Relaxed structures: Fm-3m LiH(100) on P63/mmc CuAlO2(10-10)

4 cells of LiH(100) on 1 of CuAlO2(10-10), with [011] along [1-210]; the film is strained by +0.4% and +0.1% in the plane and +0.1% along its normal. The learned potential PET-MAD placed the film on the substrate, for up to three pairs of terminations. DFT then relaxed up to 6 Å on each side of the interface, with the rest of the substrate held and the rest of the film rigid, and the same atoms of each slab alone.

The interface (16 Al, 16 Cu, 36 H, 36 Li and 32 O atoms), relaxed in r2SCAN+rVV10:
136
Lattice="2.8335 0 0 0 11.297 0 0 0 50.4" pbc="T T F"
O 0 0.961 6.829
Cu 0 2.819 6.8
O 2.831 4.678 6.83
Al 1.416 0.203 7.647
Al 1.415 5.437 7.646
O 2.831 6.596 8.356
O 2.833 10.343 8.359
Cu 2.831 8.469 8.457
O 1.417 0.965 9.335
Cu 1.416 2.822 9.332
O 1.416 4.679 9.335
Al 2.833 5.67 10.093
Al 2.833 11.273 10.094
O 1.416 6.624 10.906
Cu 1.418 8.472 10.898
O 1.417 10.319 10.907
O 0 0.956 11.739
Cu 0.001 2.824 11.735
O 2.833 4.691 11.738
Al 1.417 0 12.555
Al 1.417 5.649 12.555
O 0 6.611 13.373
Cu 0 8.473 13.373
O 0 10.334 13.373
O 1.417 0.963 14.191
Cu 1.417 2.824 14.191
O 1.417 4.686 14.191
Al 0 0 15.009
Al 0 5.649 15.009
O 1.417 6.611 15.827
Cu 1.417 8.473 15.827
O 1.417 10.334 15.827
O 0 0.963 16.645
Cu 0 2.824 16.645
O 0 4.686 16.645
Al 1.417 0 17.463
Al 1.417 5.649 17.463
O 0 6.611 18.281
Cu 0 8.473 18.281
O 0 10.334 18.281
O 1.417 0.963 19.099
Cu 1.417 2.824 19.099
O 1.417 4.686 19.099
Al 0 0 19.917
Al 0 5.649 19.917
O 1.417 6.607 20.737
Cu 1.417 8.473 20.738
O 1.417 10.338 20.737
O 0.001 0.971 21.561
Cu 0.001 2.824 21.556
O 0.001 4.676 21.561
Al 1.418 0.02 22.371
Al 1.418 5.628 22.37
O 0.001 6.619 23.156
Cu 0.001 8.472 23.155
O 0.001 10.326 23.156
Cu 1.418 2.823 23.966
O 1.419 0.969 24.063
O 1.419 4.678 24.062
Al 0.003 5.806 24.805
Al 0.002 11.137 24.805
O 1.419 6.5 25.669
O 1.419 10.444 25.669
Cu 1.414 8.471 26.039
H 0.001 8.471 27.227
Li 1.429 6.648 27.584
Li 1.429 10.294 27.584
H 0.012 2.822 27.785
H 0.011 0.209 27.885
Li 1.428 1.512 27.904
Li 1.428 4.131 27.903
H 0.011 5.435 27.885
Li 0.012 8.47 29.575
H 1.429 7.053 29.66
H 1.428 9.887 29.66
Li 0.012 0.008 29.762
H 1.429 1.444 29.819
Li 0.012 2.822 29.849
H 1.429 4.2 29.818
Li 0.012 5.635 29.762
H 0.013 5.656 31.742
Li 1.429 7.08 31.702
H 0.013 8.47 31.699
Li 1.429 9.86 31.702
H 0.013 11.284 31.742
Li 1.429 1.398 31.766
H 0.013 2.822 31.78
Li 1.429 4.245 31.766
H 1.429 1.409 33.737
Li 0.013 2.822 33.737
H 1.429 4.234 33.737
Li 0.013 5.646 33.737
H 1.429 7.058 33.737
Li 0.013 8.47 33.737
H 1.429 9.882 33.737
Li 0.013 11.294 33.737
Li 1.429 1.409 35.733
H 0.013 2.822 35.733
Li 1.429 4.234 35.733
H 0.013 5.646 35.733
Li 1.429 7.058 35.733
H 0.013 8.47 35.733
Li 1.429 9.882 35.733
H 0.013 11.294 35.733
H 1.429 1.409 37.73
Li 0.013 2.822 37.73
H 1.429 4.234 37.73
Li 0.013 5.646 37.73
H 1.429 7.058 37.73
Li 0.013 8.47 37.73
H 1.429 9.882 37.73
Li 0.013 11.294 37.73
Li 1.429 1.409 39.727
H 0.013 2.822 39.727
Li 1.429 4.234 39.727
H 0.013 5.646 39.727
Li 1.429 7.058 39.727
H 0.013 8.47 39.727
Li 1.429 9.882 39.727
H 0.013 11.294 39.727
H 1.431 1.41 41.703
Li 0.011 2.822 41.707
H 1.431 4.234 41.703
Li 0.011 5.646 41.707
H 1.431 7.059 41.703
Li 0.011 8.471 41.707
H 1.431 9.883 41.703
Li 0.011 11.295 41.707
Li 1.428 1.408 43.625
Li 1.428 4.232 43.625
Li 1.428 7.057 43.625
Li 1.428 9.881 43.625
H 0.013 2.822 43.688
H 0.013 5.647 43.688
H 0.013 8.471 43.688
H 0.013 11.295 43.688

The strained slab of Fm-3m LiH(100) alone (36 H and 36 Li atoms), relaxed in r2SCAN+rVV10:
72
Lattice="2.8335 0 0 0 11.297 0 0 0 30.24" pbc="T T F"
Li 1.433 1.408 7.199
H 0.016 2.82 7.15
Li 1.433 4.232 7.199
H 0.016 5.644 7.15
Li 1.433 7.056 7.199
H 0.016 8.469 7.15
Li 1.433 9.881 7.199
H 0.016 11.293 7.15
H 1.433 1.408 9.144
Li 0.016 2.82 9.139
H 1.433 4.232 9.144
Li 0.016 5.645 9.139
H 1.433 7.057 9.144
Li 0.016 8.469 9.139
H 1.433 9.881 9.144
Li 0.016 11.293 9.139
Li 1.433 1.408 11.126
H 0.017 2.821 11.127
Li 1.433 4.232 11.126
H 0.017 5.645 11.127
Li 1.433 7.057 11.126
H 0.017 8.469 11.127
Li 1.433 9.881 11.126
H 0.017 11.293 11.127
H 1.434 1.408 13.106
Li 0.018 2.82 13.106
H 1.434 4.232 13.106
Li 0.018 5.645 13.106
H 1.434 7.057 13.106
Li 0.018 8.469 13.106
H 1.434 9.881 13.106
Li 0.018 11.293 13.106
Li 1.434 1.408 15.103
H 0.018 2.82 15.103
Li 1.434 4.232 15.103
H 0.018 5.645 15.103
Li 1.434 7.057 15.103
H 0.018 8.469 15.103
Li 1.434 9.881 15.103
H 0.018 11.293 15.103
H 1.434 1.408 17.099
Li 0.018 2.82 17.099
H 1.434 4.232 17.099
Li 0.018 5.645 17.099
H 1.434 7.057 17.099
Li 0.018 8.469 17.099
H 1.434 9.881 17.099
Li 0.018 11.293 17.099
Li 1.434 1.408 19.096
H 0.018 2.82 19.096
Li 1.434 4.232 19.096
H 0.018 5.645 19.096
Li 1.434 7.057 19.096
H 0.018 8.469 19.096
Li 1.434 9.881 19.096
H 0.018 11.293 19.096
H 1.435 1.409 21.073
Li 0.016 2.821 21.076
H 1.435 4.233 21.073
Li 0.016 5.645 21.076
H 1.435 7.057 21.073
Li 0.016 8.47 21.076
H 1.435 9.882 21.073
Li 0.016 11.294 21.076
Li 1.433 1.407 22.995
Li 1.433 4.231 22.995
Li 1.433 7.055 22.995
Li 1.433 9.88 22.995
H 0.018 2.821 23.058
H 0.018 5.646 23.058
H 0.018 8.47 23.058
H 0.018 11.294 23.058
